Relaxed point defects in RuOsTe4 (P21212)

Each is one defect in a periodic cell, named by the atoms that it adds and removes. Nearby atoms may have rearranged, and its site needn't be the most stable one. Unless it was free, the lattice is the bulk crystal's, which may come from another functional.

One Ru vacancy (Os8Ru7Te32, charge +2), loosely relaxed in r2SCAN+rVV10:
47
Lattice="10.6088 0 0 5.3044 -6.4182 -8.082 5.3044 6.4182 -8.082" pbc="T T T"
Ru 15.918 -0.006 -15.162
Te 12.168 -0.905 -13.1
Te 17.382 -0.867 -13.136
Te 9.054 0.904 -13.103
Te 14.452 0.858 -13.138
Os 10.606 -0.008 -11.223
Te 9.438 -2.363 -11.126
Te 14.763 -2.353 -11.105
Os 15.917 -0.004 -11.099
Te 11.783 2.343 -11.126
Te 17.071 2.345 -11.1
Te 6.878 5.51 -9.155
Te 9.147 -5.559 -9.099
Te 14.346 -5.516 -9.149
Ru 7.952 -3.228 -9.089
Ru 13.25 -3.201 -9.105
Te 6.802 -0.873 -9.094
Te 12.072 -0.859 -9.109
Te 9.147 0.851 -9.108
Te 14.421 0.857 -9.093
Ru 7.981 3.199 -9.107
Ru 13.276 3.214 -9.095
Te 12.081 5.546 -9.099
Te 6.449 -4.126 -7.074
Te 11.746 -4.058 -7.084
Te 9.433 -2.357 -7.081
Te 14.752 -2.346 -7.076
Ru 5.31 -0.002 -7.078
Ru 10.609 -0.006 -7.082
Te 6.476 2.342 -7.082
Te 11.795 2.341 -7.088
Te 9.484 4.044 -7.079
Te 14.772 4.115 -7.075
Os 7.946 -3.228 -5.063
Te 6.799 -0.869 -5.06
Te 9.149 0.848 -5.05
Te 3.82 0.859 -5.058
Os 13.274 3.216 -5.065
Os 13.243 -3.2 -5.048
Te 12.072 -0.85 -5.048
Os 7.974 3.197 -5.048
Te 4.151 -2.351 -3.047
Te 9.441 -2.36 -3.025
Os 5.311 -0.004 -3.049
Te 6.468 2.343 -3.039
Te 11.784 2.351 -3.02
Os 10.609 -0.003 -2.924

One Ru vacancy (Os8Ru7Te32, charge -4), relaxed in r2SCAN+rVV10:
47
Lattice="10.6088 0 0 5.3044 -6.4182 -8.082 5.3044 6.4182 -8.082" pbc="T T T"
Ru 15.916 -0.004 -15.163
Te 12.069 -0.904 -13.236
Te 9.158 0.896 -13.238
Te 17.405 -0.833 -13.115
Te 14.43 0.828 -13.114
Os 10.612 -0.004 -11.164
Te 9.44 -2.349 -11.127
Te 14.731 -2.347 -11.109
Os 15.916 -0.005 -11.09
Te 11.782 2.341 -11.129
Te 17.1 2.338 -11.109
Ru 7.973 -3.2 -9.086
Ru 13.22 -3.192 -9.113
Te 6.784 -0.889 -9.081
Te 12.082 -0.855 -9.116
Te 9.142 0.843 -9.116
Te 14.44 0.881 -9.081
Ru 8.003 3.181 -9.113
Ru 13.248 3.191 -9.086
Te 12.107 5.586 -9.121
Te 14.452 -5.526 -9.016
Te 6.777 5.517 -9.013
Te 6.503 -4.247 -7.071
Te 11.766 -4.074 -7.081
Te 9.429 -2.35 -7.081
Te 14.716 -2.327 -7.083
Ru 5.306 -0.006 -7.08
Ru 10.613 -0.005 -7.082
Te 6.508 2.313 -7.084
Te 11.793 2.342 -7.079
Te 9.456 4.066 -7.083
Te 14.723 4.234 -7.071
Os 7.978 -3.199 -5.061
Te 6.784 -0.886 -5.076
Te 3.835 0.88 -5.074
Os 13.244 3.192 -5.06
Os 13.224 -3.194 -5.045
Te 12.08 -0.854 -5.044
Te 9.148 0.845 -5.042
Os 7.999 3.183 -5.045
Os 5.309 -0.006 -3.061
Te 9.44 -2.353 -3.015
Te 4.123 -2.348 -3.04
Os 10.615 -0.006 -2.994
Te 6.49 2.337 -3.04
Te 11.782 2.344 -3.016
Te 3.817 0.827 -1.041

One Ru vacancy (Os8Ru7Te32, charge +1, atomic moments summing to 0.8 μB), loosely relaxed in r2SCAN+rVV10:
47
Lattice="10.6088 0 0 5.3044 -6.4182 -8.082 5.3044 6.4182 -8.082" pbc="T T T"
Ru 15.915 -0.006 -15.165
Te 12.14 -0.895 -13.122
Te 17.396 -0.844 -13.132
Te 14.435 0.85 -13.136
Te 9.09 0.892 -13.12
Os 10.612 -0.007 -11.163
Te 9.447 -2.354 -11.132
Te 14.761 -2.356 -11.107
Os 15.91 -0.003 -11.1
Te 11.778 2.338 -11.129
Te 17.077 2.34 -11.103
Te 14.361 -5.529 -9.15
Te 6.87 5.521 -9.153
Te 9.146 -5.549 -9.097
Ru 7.955 -3.212 -9.103
Ru 13.259 -3.211 -9.1
Te 6.795 -0.861 -9.089
Te 12.086 -0.864 -9.094
Te 9.139 0.853 -9.094
Te 14.423 0.861 -9.087
Ru 7.973 3.203 -9.101
Ru 13.265 3.211 -9.101
Te 12.077 5.55 -9.101
Te 6.453 -4.125 -7.106
Te 11.757 -4.065 -7.073
Te 9.437 -2.363 -7.087
Te 14.756 -2.359 -7.074
Ru 5.303 -0.004 -7.073
Ru 10.61 -0.009 -7.072
Te 6.475 2.343 -7.079
Te 11.792 2.34 -7.088
Te 9.475 4.048 -7.069
Te 14.776 4.102 -7.102
Os 7.942 -3.224 -5.073
Te 6.791 -0.868 -5.055
Te 12.081 -0.852 -5.051
Te 9.144 0.846 -5.052
Te 3.819 0.872 -5.057
Os 13.271 3.225 -5.073
Os 13.238 -3.197 -5.039
Os 7.983 3.188 -5.039
Te 4.145 -2.357 -3.042
Te 9.439 -2.368 -3.031
Os 5.302 -0.002 -3.048
Te 6.474 2.346 -3.036
Te 11.788 2.347 -3.031
Os 10.611 -0.009 -2.942

One Os vacancy (Os7Ru8Te32, charge -2), relaxed in r2SCAN+rVV10:
47
Lattice="10.6088 0 0 5.3044 -6.4182 -8.082 5.3044 6.4182 -8.082" pbc="T T T"
Ru 15.916 -0.002 -15.176
Ru 10.612 -0.001 -15.129
Te 17.409 -0.847 -13.152
Te 14.423 0.843 -13.153
Te 12.102 -0.87 -13.081
Te 9.121 0.866 -13.082
Te 14.748 -2.352 -11.114
Te 9.452 -2.316 -11.113
Os 15.916 -0.002 -11.118
Te 11.771 2.312 -11.113
Te 17.082 2.349 -11.112
Te 9.125 -5.558 -9.097
Te 14.444 -5.563 -9.078
Ru 7.946 -3.227 -9.106
Ru 13.286 -3.221 -9.081
Te 12.112 -0.867 -9.137
Te 6.803 -0.844 -9.086
Te 14.422 0.844 -9.086
Te 9.113 0.865 -9.137
Ru 7.937 3.218 -9.079
Ru 13.277 3.225 -9.105
Te 6.78 5.561 -9.077
Te 12.1 5.556 -9.096
Te 6.468 -4.071 -7.063
Te 11.782 -4.072 -7.084
Te 9.449 -2.35 -7.091
Te 14.743 -2.348 -7.075
Ru 5.306 -0.002 -7.065
Ru 10.613 -0.002 -7.102
Te 6.477 2.344 -7.076
Te 11.775 2.346 -7.09
Te 9.443 4.068 -7.084
Te 14.754 4.071 -7.063
Os 13.241 -3.201 -5.07
Te 6.792 -0.86 -5.059
Te 12.082 -0.859 -5.069
Te 3.822 0.857 -5.058
Te 9.142 0.854 -5.07
Os 7.981 3.197 -5.071
Os 7.974 -3.193 -5.045
Os 13.25 3.19 -5.045
Te 4.159 -2.373 -3.03
Te 9.441 -2.35 -3.029
Os 5.307 -0.002 -3.034
Os 10.612 -0.001 -3.031
Te 11.781 2.348 -3.03
Te 6.455 2.368 -3.032

One Os vacancy (Os7Ru8Te32, charge +1, atomic moments summing to 0.8 μB), relaxed in r2SCAN+rVV10:
47
Lattice="10.6088 0 0 5.3044 -6.4182 -8.082 5.3044 6.4182 -8.082" pbc="T T T"
Ru 15.916 -0.002 -15.171
Ru 10.612 -0.001 -15.086
Te 12.142 -0.903 -13.156
Te 9.082 0.9 -13.156
Te 17.392 -0.855 -13.145
Te 14.439 0.851 -13.146
Te 14.768 -2.36 -11.109
Te 9.473 -2.319 -11.128
Os 15.916 -0.001 -11.115
Te 11.75 2.316 -11.126
Te 17.064 2.36 -11.11
Te 9.122 -5.552 -9.093
Te 14.444 -5.571 -9.079
Ru 7.967 -3.195 -9.099
Ru 13.282 -3.225 -9.079
Te 6.791 -0.852 -9.087
Te 12.148 -0.901 -9.064
Te 14.433 0.848 -9.087
Te 9.075 0.897 -9.066
Ru 7.943 3.222 -9.08
Ru 13.257 3.192 -9.098
Te 12.101 5.547 -9.093
Te 6.779 5.567 -9.08
Te 6.471 -4.072 -7.074
Te 11.766 -4.07 -7.086
Te 9.448 -2.347 -7.087
Te 14.756 -2.345 -7.074
Ru 5.308 -0.001 -7.069
Ru 10.612 -0.002 -7.138
Te 6.467 2.343 -7.074
Te 11.775 2.344 -7.087
Te 9.457 4.068 -7.086
Te 14.752 4.071 -7.075
Os 7.947 -3.226 -5.056
Os 13.25 -3.199 -5.069
Te 6.79 -0.868 -5.059
Te 12.082 -0.85 -5.06
Te 9.139 0.845 -5.061
Te 3.823 0.863 -5.06
Os 7.973 3.195 -5.068
Os 13.276 3.222 -5.057
Te 9.432 -2.354 -3.03
Te 4.134 -2.35 -3.032
Os 5.307 -0.001 -3.033
Os 10.611 -0.001 -3.027
Te 6.48 2.347 -3.031
Te 11.79 2.353 -3.03

One Te vacancy (Os8Ru8Te31, charge +2), loosely relaxed in r2SCAN+rVV10:
47
Lattice="10.6088 0 0 5.3044 -6.4182 -8.082 5.3044 6.4182 -8.082" pbc="T T T"
Ru 10.563 -0.078 -15.16
Ru 15.923 -0.011 -15.158
Te 14.418 0.871 -13.175
Te 12.069 -0.877 -13.137
Te 17.394 -0.853 -13.139
Te 9.132 0.844 -13.139
Te 9.438 -2.345 -11.094
Te 14.751 -2.349 -11.117
Os 10.602 -0.011 -11.095
Os 15.911 0.001 -11.127
Te 11.759 2.339 -11.126
Te 17.087 2.346 -11.134
Te 9.113 -5.552 -9.058
Te 14.435 -5.573 -9.092
Ru 8.018 -3.186 -9.133
Ru 13.298 -3.201 -9.073
Te 6.798 -0.879 -9.122
Te 12.091 -0.848 -9.085
Te 9.118 0.859 -9.079
Te 14.44 0.866 -9.115
Ru 7.956 3.2 -9.105
Ru 13.284 3.22 -9.121
Te 6.771 5.537 -9.097
Te 12.091 5.561 -9.089
Te 11.78 -4.082 -7.082
Te 9.44 -2.349 -7.064
Te 14.637 -2.283 -7.081
Ru 5.299 -0.065 -7.078
Ru 10.615 0.001 -7.076
Te 6.475 2.33 -7.08
Te 11.78 2.361 -7.079
Te 9.441 4.066 -7.081
Te 14.737 4.073 -7.079
Os 13.301 -3.195 -5.084
Te 12.089 -0.839 -5.059
Te 9.122 0.864 -5.069
Os 8.012 -3.187 -5.003
Te 6.796 -0.878 -5.028
Te 3.838 0.87 -5.035
Os 7.95 3.204 -5.05
Os 13.284 3.223 -5.037
Te 9.439 -2.34 -3.052
Te 4.138 -2.343 -3.029
Os 5.304 0.004 -3.016
Os 10.603 -0.013 -3.049
Te 6.48 2.347 -3.013
Te 11.768 2.337 -3.013

One Te vacancy (Os8Ru8Te31, charge +4), loosely relaxed in r2SCAN+rVV10:
47
Lattice="10.6088 0 0 5.3044 -6.4182 -8.082 5.3044 6.4182 -8.082" pbc="T T T"
Ru 10.606 -0.018 -15.137
Ru 15.915 0.001 -15.148
Te 12.063 -0.871 -13.104
Te 17.408 -0.852 -13.137
Te 9.171 0.853 -13.09
Te 14.411 0.879 -13.101
Te 9.433 -2.381 -11.092
Te 14.774 -2.372 -11.126
Os 15.924 -0.01 -11.126
Te 17.053 2.353 -11.123
Os 10.566 -0.107 -10.942
Te 9.128 -5.555 -9.071
Te 14.447 -5.573 -9.103
Ru 7.976 -3.207 -9.076
Ru 13.298 -3.235 -9.087
Te 6.748 -0.886 -9.094
Te 12.207 -0.937 -9.087
Te 9.01 0.884 -9.087
Te 14.439 0.896 -9.137
Ru 7.969 3.211 -9.108
Ru 13.304 3.241 -9.065
Te 6.774 5.57 -9.099
Te 12.111 5.55 -9.064
Ru 10.606 -0.027 -7.204
Te 6.469 -4.1 -7.061
Te 11.806 -4.104 -7.062
Te 9.455 -2.365 -7.087
Te 14.789 -2.367 -7.067
Ru 5.293 0.002 -7.095
Te 11.761 2.345 -7.117
Te 6.432 2.359 -7.082
Te 9.444 4.092 -7.077
Te 14.724 4.08 -7.101
Os 8.024 -3.174 -5.126
Te 6.797 -0.875 -5.103
Te 12.08 -0.852 -5.089
Te 3.831 0.871 -5.087
Te 9.134 0.866 -5.08
Os 7.953 3.205 -5.073
Os 13.286 3.223 -5.075
Os 13.304 -3.197 -5.021
Te 9.419 -2.342 -3.054
Os 10.616 -0.005 -3.077
Te 4.009 -2.265 -3.024
Os 5.302 -0.074 -3.034
Te 6.5 2.301 -3.029
Te 11.795 2.344 -3.044

One Te vacancy (Os8Ru8Te31, charge -2, atomic moments summing to 1.6 μB), loosely relaxed in r2SCAN+rVV10:
47
Lattice="10.6088 0 0 5.3044 -6.4182 -8.082 5.3044 6.4182 -8.082" pbc="T T T"
Ru 10.534 -0.082 -15.158
Ru 15.925 0.008 -15.157
Te 12.057 -0.853 -13.165
Te 9.155 0.879 -13.161
Te 14.421 0.882 -13.161
Te 17.395 -0.853 -13.129
Te 9.425 -2.342 -11.109
Te 14.722 -2.333 -11.117
Os 10.611 -0.001 -11.106
Os 15.907 0.006 -11.11
Te 11.771 2.35 -11.145
Te 17.087 2.356 -11.114
Te 9.115 -5.536 -9.068
Te 14.457 -5.534 -9.068
Ru 8.023 -3.172 -9.114
Ru 13.254 -3.207 -9.105
Te 6.772 -0.886 -9.087
Te 12.094 -0.874 -9.073
Te 9.115 0.859 -9.091
Te 14.432 0.855 -9.076
Ru 7.959 3.217 -9.091
Ru 13.255 3.207 -9.105
Te 6.753 5.561 -9.066
Te 12.093 5.568 -9.1
Te 11.806 -4.055 -7.085
Te 14.976 -2.556 -7.075
Te 9.414 -2.355 -7.067
Ru 5.311 0.003 -7.078
Ru 10.598 0 -7.075
Te 6.465 2.34 -7.083
Te 11.766 2.345 -7.083
Te 9.442 4.095 -7.081
Te 14.722 4.069 -7.08
Te 6.767 -0.886 -5.061
Te 12.089 -0.876 -5.074
Te 3.824 0.851 -5.074
Te 9.114 0.86 -5.057
Os 7.955 3.219 -5.063
Os 8.022 -3.172 -5.021
Os 13.246 -3.213 -5.048
Os 13.25 3.201 -5.049
Te 4.112 -2.335 -3.037
Te 9.424 -2.336 -3.035
Os 5.293 0.006 -3.035
Os 10.607 0.001 -3.04
Te 6.478 2.355 -3.03
Te 11.774 2.351 -2.993

One Te vacancy (Os8Ru8Te31, charge +1, atomic moments summing to 0.8 μB), relaxed in r2SCAN+rVV10:
47
Lattice="10.6088 0 0 5.3044 -6.4182 -8.082 5.3044 6.4182 -8.082" pbc="T T T"
Ru 10.564 -0.079 -15.159
Ru 15.916 0.001 -15.159
Te 14.412 0.877 -13.174
Te 12.067 -0.879 -13.138
Te 17.386 -0.853 -13.141
Te 9.129 0.846 -13.139
Te 9.435 -2.339 -11.102
Te 14.738 -2.344 -11.109
Os 10.609 -0.007 -11.095
Os 15.904 0.006 -11.126
Te 11.763 2.345 -11.126
Te 17.081 2.35 -11.125
Te 14.433 -5.571 -9.095
Te 9.11 -5.543 -9.062
Ru 8.01 -3.176 -9.136
Ru 13.274 -3.222 -9.092
Te 6.79 -0.866 -9.117
Te 12.1 -0.866 -9.076
Te 9.12 0.858 -9.083
Te 14.433 0.86 -9.098
Ru 7.959 3.204 -9.1
Ru 13.27 3.223 -9.116
Te 6.769 5.539 -9.096
Te 12.085 5.564 -9.093
Te 11.783 -4.065 -7.079
Te 14.785 -2.398 -7.078
Te 9.427 -2.344 -7.068
Ru 5.317 -0.023 -7.08
Ru 10.611 0.001 -7.077
Te 6.48 2.339 -7.079
Te 11.777 2.356 -7.077
Te 9.443 4.074 -7.078
Te 14.739 4.067 -7.079
Os 13.278 -3.216 -5.062
Te 12.098 -0.861 -5.073
Te 3.829 0.862 -5.056
Te 9.122 0.859 -5.067
Os 8.015 -3.175 -4.998
Te 6.786 -0.868 -5.038
Os 7.955 3.205 -5.049
Os 13.273 3.224 -5.038
Os 10.611 -0.008 -3.05
Te 4.129 -2.343 -3.034
Te 9.438 -2.334 -3.035
Os 5.294 0.007 -3.022
Te 11.766 2.346 -3.015
Te 6.471 2.35 -3.018

One Te vacancy (Os8Ru8Te31, charge -1, atomic moments summing to 0.8 μB), loosely relaxed in r2SCAN+rVV10:
47
Lattice="10.6088 0 0 5.3044 -6.4182 -8.082 5.3044 6.4182 -8.082" pbc="T T T"
Ru 10.548 -0.087 -15.158
Ru 15.919 -0.002 -15.158
Te 12.066 -0.848 -13.156
Te 9.16 0.879 -13.164
Te 14.421 0.877 -13.162
Te 17.399 -0.846 -13.131
Te 9.416 -2.346 -11.099
Te 14.724 -2.334 -11.11
Os 10.599 -0.01 -11.099
Os 15.908 0.008 -11.116
Te 11.756 2.346 -11.133
Te 17.085 2.355 -11.13
Te 9.119 -5.544 -9.072
Te 14.463 -5.538 -9.069
Ru 7.99 -3.18 -9.119
Ru 13.265 -3.21 -9.095
Te 6.777 -0.866 -9.095
Te 12.098 -0.87 -9.069
Te 9.113 0.863 -9.088
Te 14.434 0.857 -9.078
Ru 7.956 3.217 -9.097
Ru 13.25 3.208 -9.111
Te 6.766 5.567 -9.074
Te 12.097 5.569 -9.098
Te 11.806 -4.064 -7.083
Te 14.99 -2.55 -7.072
Te 9.418 -2.357 -7.07
Ru 5.314 0.008 -7.078
Ru 10.595 -0.001 -7.076
Te 6.468 2.344 -7.083
Te 11.772 2.345 -7.079
Te 9.44 4.083 -7.079
Te 14.726 4.061 -7.08
Os 13.258 -3.21 -5.056
Te 6.773 -0.865 -5.058
Te 12.099 -0.864 -5.079
Te 3.83 0.86 -5.071
Te 9.116 0.865 -5.06
Os 7.949 3.219 -5.056
Os 7.99 -3.179 -5.022
Os 13.248 3.208 -5.041
Te 4.115 -2.334 -3.041
Te 9.415 -2.344 -3.045
Os 5.299 0.009 -3.03
Os 10.6 -0.012 -3.046
Te 11.758 2.344 -3.008
Te 6.478 2.355 -3.011

One Te vacancy (Os8Ru8Te31, charge -3, atomic moments summing to 0.8 μB), loosely relaxed in r2SCAN+rVV10:
47
Lattice="10.6088 0 0 5.3044 -6.4182 -8.082 5.3044 6.4182 -8.082" pbc="T T T"
Ru 10.496 -0.138 -15.157
Ru 15.921 -0.002 -15.158
Te 12.054 -0.833 -13.189
Te 9.197 0.905 -13.189
Te 14.436 0.893 -13.153
Te 17.4 -0.845 -13.121
Te 9.421 -2.345 -11.107
Te 14.718 -2.341 -11.11
Os 10.606 -0.005 -11.112
Os 15.904 -0.003 -11.099
Te 11.775 2.339 -11.149
Te 17.092 2.342 -11.117
Te 9.132 -5.523 -9.079
Ru 8.014 -3.166 -9.11
Ru 13.245 -3.196 -9.101
Te 6.774 -0.88 -9.078
Te 12.087 -0.871 -9.079
Te 9.121 0.871 -9.098
Te 14.431 0.856 -9.07
Ru 7.955 3.223 -9.095
Ru 13.247 3.194 -9.103
Te 12.097 5.569 -9.109
Te 14.5 -5.512 -9.04
Te 6.751 5.581 -9.039
Te 11.81 -4.068 -7.084
Te 14.961 -2.529 -7.075
Te 9.408 -2.362 -7.068
Ru 5.307 0.007 -7.076
Ru 10.59 -0.006 -7.078
Te 6.474 2.333 -7.083
Te 11.766 2.334 -7.079
Te 14.715 4.039 -7.082
Te 9.437 4.095 -7.082
Os 13.238 -3.199 -5.051
Te 6.773 -0.878 -5.071
Te 12.085 -0.867 -5.072
Te 3.824 0.857 -5.078
Te 9.123 0.872 -5.053
Os 7.952 3.226 -5.06
Os 8.018 -3.164 -5.024
Os 13.245 3.196 -5.049
Te 4.11 -2.343 -3.04
Te 9.418 -2.34 -3.031
Os 5.294 -0.003 -3.047
Os 10.604 -0.006 -3.037
Te 6.483 2.344 -3.029
Te 11.778 2.339 -2.993

One interstitial Ru atom (Os8Ru9Te32, charge +2, atomic moments summing to 1.8 μB), loosely relaxed in r2SCAN+rVV10:
49
Lattice="10.6088 0 0 5.3044 -6.4182 -8.082 5.3044 6.4182 -8.082" pbc="T T T"
Ru 16.067 -0.149 -15.176
Ru 10.617 -0.016 -15.164
Te 12.047 -0.904 -13.146
Te 17.457 -0.907 -13.134
Te 9.154 0.855 -13.137
Te 14.308 0.843 -12.92
Te 14.758 -2.361 -11.119
Te 9.46 -2.35 -11.11
Os 10.617 -0.004 -11.113
Os 15.938 -0.018 -11.145
Te 17.103 2.342 -11.139
Te 11.764 2.352 -11.081
Te 14.457 -5.564 -9.106
Ru 7.915 -3.185 -9.12
Ru 13.291 -3.216 -9.106
Te 12.107 -0.875 -9.09
Te 6.776 -0.833 -9.119
Te 14.454 0.839 -9.094
Te 9.143 0.895 -9.12
Ru 7.962 3.211 -9.105
Ru 13.299 3.189 -9.108
Te 6.753 5.518 -9.093
Te 12.157 5.505 -9.118
Te 6.445 -4.09 -7.088
Te 11.908 -4.148 -7.089
Te 14.743 -2.337 -7.084
Te 9.192 -1.98 -7.093
Ru 5.329 -0.006 -7.081
Ru 10.642 0.057 -7.084
Te 6.485 2.341 -7.082
Te 11.826 2.351 -7.085
Te 9.469 4.015 -7.086
Te 14.774 4.051 -7.086
Ru 9.363 -4.437 -7.048
Os 13.29 -3.214 -5.054
Te 12.104 -0.872 -5.071
Te 3.847 0.839 -5.066
Os 7.966 3.211 -5.052
Os 13.3 3.188 -5.055
Os 7.929 -3.184 -5.04
Te 6.772 -0.828 -5.041
Te 9.149 0.89 -5.042
Te 11.775 2.346 -3.071
Te 4.139 -2.353 -3.03
Te 9.465 -2.351 -3.037
Os 5.331 -0.014 -3.008
Os 10.62 -0.006 -3.043
Te 6.494 2.346 -3.014
Te 3.717 0.855 -1.206

One interstitial Ru atom (Os8Ru9Te32, charge +4, atomic moments summing to 1.8 μB), loosely relaxed in r2SCAN+rVV10:
49
Lattice="10.6088 0 0 5.3044 -6.4182 -8.082 5.3044 6.4182 -8.082" pbc="T T T"
Ru 16.047 -0.149 -15.163
Ru 10.622 -0.018 -15.166
Te 12.044 -0.907 -13.147
Te 17.452 -0.908 -13.114
Te 9.16 0.844 -13.136
Te 14.32 0.826 -12.928
Te 9.464 -2.352 -11.113
Te 14.763 -2.352 -11.104
Os 10.623 -0.006 -11.106
Os 15.936 -0.016 -11.125
Te 11.782 2.342 -11.084
Te 17.086 2.34 -11.142
Te 14.465 -5.564 -9.106
Ru 7.957 -3.19 -9.091
Ru 13.278 -3.215 -9.091
Te 12.111 -0.87 -9.085
Te 6.776 -0.837 -9.11
Te 9.136 0.901 -9.131
Te 14.445 0.859 -9.086
Ru 7.974 3.218 -9.115
Ru 13.295 3.205 -9.107
Te 6.747 5.509 -9.094
Te 12.153 5.516 -9.127
Ru 9.381 -4.402 -7.067
Te 11.928 -4.216 -7.086
Te 6.42 -4.082 -7.088
Te 14.735 -2.311 -7.081
Te 9.16 -1.957 -7.086
Ru 5.323 0.006 -7.082
Ru 10.617 0.052 -7.079
Te 6.488 2.346 -7.086
Te 11.834 2.338 -7.088
Te 9.475 4.006 -7.084
Te 14.775 4.048 -7.083
Os 7.956 -3.189 -5.067
Os 13.274 -3.227 -5.066
Te 12.105 -0.878 -5.072
Te 3.835 0.849 -5.073
Os 13.293 3.195 -5.056
Te 6.771 -0.834 -5.046
Te 9.139 0.899 -5.025
Os 7.972 3.22 -5.048
Te 4.153 -2.353 -3.052
Te 11.785 2.345 -3.064
Te 9.46 -2.342 -3.045
Os 5.327 -0.016 -3.026
Os 10.627 -0.003 -3.049
Te 6.488 2.336 -3.008
Te 3.717 0.833 -1.217

One interstitial Ru atom (Os8Ru9Te32, charge -2), relaxed in r2SCAN+rVV10:
49
Lattice="10.6088 0 0 5.3044 -6.4182 -8.082 5.3044 6.4182 -8.082" pbc="T T T"
Ru 15.927 -0.076 -15.17
Ru 10.596 -0.017 -15.17
Te 12.074 -0.855 -13.133
Te 17.385 -0.903 -13.136
Te 9.183 0.821 -13.137
Te 14.497 0.918 -13.143
Te 9.438 -2.356 -11.105
Te 14.719 -2.357 -11.122
Os 15.924 -0.066 -11.096
Os 10.594 -0.013 -11.094
Te 17.251 2.202 -11.115
Te 11.773 2.324 -11.092
Te 9.148 -5.553 -9.06
Te 14.441 -5.541 -9.087
Ru 7.956 -3.235 -9.103
Ru 13.264 -3.19 -9.116
Te 6.771 -0.889 -9.086
Te 12.067 -0.873 -9.072
Te 9.135 0.885 -9.089
Te 14.448 0.852 -9.107
Ru 7.962 3.232 -9.073
Ru 13.266 3.178 -9.085
Te 12.077 5.522 -9.099
Te 6.768 5.558 -9.105
Te 11.978 -4.245 -7.075
Te 6.465 -4.099 -7.096
Te 14.748 -2.33 -7.097
Te 9.276 -2.21 -7.07
Ru 5.309 0.004 -7.087
Ru 10.585 0.051 -7.089
Te 6.471 2.341 -7.082
Te 11.795 2.343 -7.073
Te 9.424 4.061 -7.073
Te 14.751 4.059 -7.083
Os 7.814 -3.152 -5.058
Ru 10.579 -3.241 -5.106
Os 13.389 -3.243 -5.051
Te 12.018 -0.928 -5.055
Te 6.718 -0.818 -5.051
Te 3.823 0.851 -5.056
Te 9.128 0.897 -5.059
Os 7.952 3.204 -5.062
Os 13.262 3.211 -5.058
Te 4.14 -2.33 -3.008
Te 9.306 -2.238 -3.048
Os 5.305 0.01 -3.012
Os 10.58 0.046 -3.015
Te 6.473 2.348 -3.031
Te 11.795 2.345 -3.036

One interstitial Ru atom (Os8Ru9Te32, charge -4), loosely relaxed in r2SCAN+rVV10:
49
Lattice="10.6088 0 0 5.3044 -6.4182 -8.082 5.3044 6.4182 -8.082" pbc="T T T"
Ru 10.388 -0.079 -15.159
Ru 13.199 -0.014 -15.166
Ru 16.127 0.098 -15.16
Te 11.914 -0.992 -13.165
Te 14.583 0.991 -13.176
Te 17.394 -0.872 -13.115
Te 9.123 0.889 -13.118
Te 9.434 -2.332 -11.115
Te 14.723 -2.333 -11.133
Os 10.607 0.02 -11.095
Os 15.909 -0.011 -11.095
Te 11.803 2.336 -11.127
Te 17.087 2.332 -11.117
Te 14.427 -5.526 -9.118
Te 9.287 -5.419 -9.064
Ru 13.254 -3.178 -9.106
Ru 7.979 -3.145 -9.101
Te 6.75 -0.871 -9.087
Te 12.091 -0.855 -9.095
Te 9.163 0.876 -9.08
Te 14.436 0.87 -9.09
Ru 7.934 3.156 -9.102
Ru 13.267 3.196 -9.106
Te 6.599 5.409 -9.071
Te 12.095 5.543 -9.12
Te 6.573 -4.158 -7.077
Te 11.841 -4.022 -7.085
Te 9.434 -2.318 -7.072
Te 14.758 -2.341 -7.078
Ru 5.287 0.014 -7.079
Ru 10.633 -0.023 -7.077
Te 6.478 2.323 -7.075
Te 11.776 2.336 -7.079
Te 14.675 4.033 -7.083
Te 9.345 4.182 -7.076
Te 6.752 -0.859 -5.069
Te 12.093 -0.848 -5.056
Te 3.833 0.87 -5.062
Te 9.167 0.877 -5.07
Os 13.248 -3.182 -5.045
Os 7.972 -3.146 -5.036
Os 7.933 3.161 -5.037
Os 13.27 3.2 -5.043
Os 5.3 -0.016 -3.058
Os 10.612 0.024 -3.058
Te 4.114 -2.341 -3.007
Te 9.427 -2.318 -3.023
Te 6.485 2.319 -3.019
Te 11.804 2.345 -3.007

One interstitial Ru atom (Os8Ru9Te32, charge +3, atomic moments summing to 1 μB), loosely relaxed in r2SCAN+rVV10:
49
Lattice="10.6088 0 0 5.3044 -6.4182 -8.082 5.3044 6.4182 -8.082" pbc="T T T"
Ru 16.06 -0.139 -15.171
Ru 10.62 -0.016 -15.167
Te 12.05 -0.906 -13.153
Te 17.451 -0.908 -13.124
Te 9.156 0.841 -13.138
Te 14.319 0.838 -12.915
Te 9.467 -2.352 -11.111
Te 14.762 -2.365 -11.105
Os 10.624 -0.007 -11.12
Os 15.935 -0.018 -11.136
Te 11.769 2.349 -11.093
Te 17.098 2.346 -11.145
Te 14.454 -5.578 -9.11
Ru 7.944 -3.18 -9.098
Ru 13.279 -3.226 -9.095
Te 12.106 -0.875 -9.089
Te 6.775 -0.825 -9.119
Te 14.45 0.845 -9.09
Te 9.144 0.896 -9.13
Ru 7.962 3.211 -9.107
Ru 13.286 3.189 -9.108
Te 6.755 5.516 -9.092
Te 12.148 5.502 -9.122
Ru 9.373 -4.42 -7.053
Te 11.93 -4.185 -7.088
Te 6.426 -4.082 -7.085
Te 14.733 -2.325 -7.087
Te 9.167 -1.967 -7.092
Ru 5.328 -0.001 -7.082
Ru 10.625 0.047 -7.084
Te 6.485 2.349 -7.074
Te 11.817 2.352 -7.078
Te 9.467 4.011 -7.089
Te 14.771 4.05 -7.088
Os 7.96 -3.176 -5.059
Os 13.285 -3.224 -5.068
Te 12.103 -0.873 -5.074
Te 3.843 0.843 -5.071
Os 13.297 3.192 -5.052
Te 6.772 -0.821 -5.04
Te 9.151 0.89 -5.032
Os 7.979 3.216 -5.048
Te 11.781 2.347 -3.063
Te 4.139 -2.355 -3.033
Te 9.466 -2.349 -3.029
Os 5.326 -0.014 -3.014
Os 10.628 -0.007 -3.039
Te 6.494 2.345 -3.017
Te 3.718 0.854 -1.219
